Relaxed structures: Cmcm ZrGe2(010) on Fm-3m LiBr(100)

1 cell of ZrGe2(010) on 1 of LiBr(100), with [100] along [011]; the film is strained by +2.3% and +1.0% in the plane and −1.1% along its normal. The learned potential PET-MAD placed the film on the substrate, for up to three pairs of terminations. DFT then relaxed up to 6 Å on each side of the interface, with the rest of the substrate held and the rest of the film rigid, and the same atoms of each slab alone.

The interface (7 Br, 8 Ge, 7 Li and 4 Zr atoms), relaxed in r2SCAN+rVV10:
26
Lattice="3.8478 0 0 0 3.8478 0 0 0 44.8" pbc="T T F"
Br 1.925 1.92 6.562
Li 0.002 0.001 6.796
Li 1.936 1.931 9.275
Br 0.002 3.845 9.359
Li 0 0 12.042
Br 1.924 1.924 12.042
Br 0 0 14.763
Li 1.924 1.924 14.763
Li 0 0 17.483
Br 1.924 1.924 17.483
Li 1.924 1.921 20.163
Br 0.001 3.845 20.2
Br 1.923 1.917 22.901
Li 3.845 3.841 23.1
Zr 1.924 1.917 25.802
Ge 0 3.841 25.874
Ge 0.001 1.917 27.919
Zr 1.925 3.84 28.702
Ge 1.923 1.917 30.878
Ge 0.002 3.84 30.88
Zr 0.001 1.917 33.056
Ge 1.925 3.84 33.755
Ge 1.922 1.913 35.617
Zr 3.846 3.836 36.046
Ge 3.847 1.92 38.325
Ge 1.92 3.838 38.33

The strained slab of Cmcm ZrGe2(010) alone (8 Ge and 4 Zr atoms), relaxed in r2SCAN+rVV10:
12
Lattice="3.8478 0 0 0 3.8478 0 0 0 25.6" pbc="T T F"
Ge 0.006 3.844 6.48
Zr 1.93 1.921 6.566
Ge 0.006 1.921 8.63
Zr 1.93 3.845 9.424
Ge 1.928 1.921 11.599
Ge 0.007 3.845 11.6
Zr 0.006 1.921 13.776
Ge 1.93 3.845 14.475
Ge 1.927 1.917 16.337
Zr 0.003 3.841 16.766
Ge 0.004 1.925 19.045
Ge 1.925 3.843 19.05

The interface (7 Br, 8 Ge, 7 Li and 4 Zr atoms), relaxed in r2SCAN+rVV10:
26
Lattice="3.8478 0 0 0 3.8478 0 0 0 44.8" pbc="T T F"
Br 1.925 1.92 6.503
Li 0.002 0.001 6.738
Li 1.936 1.931 9.217
Br 0.002 3.845 9.301
Li 0 0 11.984
Br 1.924 1.924 11.984
Br 0 0 14.704
Li 1.924 1.924 14.704
Li 0 0 17.425
Br 1.924 1.924 17.425
Br 0.007 0.011 20.145
Li 1.93 1.935 20.145
Li 0.009 0.018 22.81
Br 1.938 1.949 22.901
Ge 0.031 0.052 25.636
Zr 1.955 1.976 26.02
Ge 1.959 0.057 28.206
Ge 0.035 1.981 28.205
Zr 0.036 0.056 30.389
Ge 1.96 1.98 31.089
Ge 1.962 0.057 32.819
Zr 0.037 1.982 33.522
Ge 0.039 0.057 35.718
Ge 1.965 1.982 35.722
Zr 1.957 0.058 37.857
Ge 0.036 1.984 38.355

The strained slab of Cmcm ZrGe2(010) alone (8 Ge and 4 Zr atoms), relaxed in r2SCAN+rVV10:
12
Lattice="3.8478 0 0 0 3.8478 0 0 0 25.92" pbc="T T F"
Ge 0.058 0.085 6.487
Zr 1.982 2.009 7.039
Ge 1.983 0.085 9.215
Ge 0.059 2.009 9.206
Zr 0.059 0.085 11.393
Ge 1.982 2.009 12.093
Ge 1.984 0.086 13.824
Zr 0.06 2.011 14.526
Ge 0.062 0.086 16.722
Ge 1.988 2.01 16.726
Zr 1.98 0.086 18.861
Ge 0.059 2.012 19.358

The interface (7 Br, 8 Ge, 7 Li and 4 Zr atoms), relaxed in r2SCAN+rVV10:
26
Lattice="3.8478 0 0 0 3.8478 0 0 0 46.08" pbc="T T F"
Br 1.925 1.92 6.946
Li 0.002 0.001 7.18
Li 1.936 1.931 9.659
Br 0.002 3.845 9.743
Li 0 0 12.426
Br 1.924 1.924 12.426
Br 0 0 15.146
Li 1.924 1.924 15.146
Li 0 0 17.867
Br 1.924 1.924 17.867
Br 0.005 0.002 20.56
Li 1.928 1.928 20.605
Li 0.012 0.004 23.179
Br 1.932 1.928 23.301
Ge 0.066 0.038 26.54
Ge 1.992 1.963 26.902
Zr 0.066 1.962 29.079
Ge 1.99 0.038 29.541
Ge 1.991 1.962 31.385
Zr 0.066 0.04 32.088
Ge 1.99 0.038 34.263
Ge 0.063 1.962 34.262
Zr 1.989 1.961 36.407
Ge 0.063 0.038 37.189
Zr 1.987 0.036 39.215
Ge 0.065 1.96 39.31

The strained slab of Cmcm ZrGe2(010) alone (8 Ge and 4 Zr atoms), relaxed in r2SCAN+rVV10:
12
Lattice="3.8478 0 0 0 3.8478 0 0 0 25.6" pbc="T T F"
Ge 0.076 0.053 6.277
Ge 2.001 1.976 6.586
Zr 0.077 1.974 8.823
Ge 2.001 0.05 9.267
Ge 2.002 1.974 11.124
Zr 0.078 0.051 11.827
Ge 2.002 0.049 14.003
Ge 0.075 1.973 14.002
Zr 2 1.973 16.146
Ge 0.075 0.049 16.928
Zr 1.998 0.047 18.954
Ge 0.076 1.971 19.049
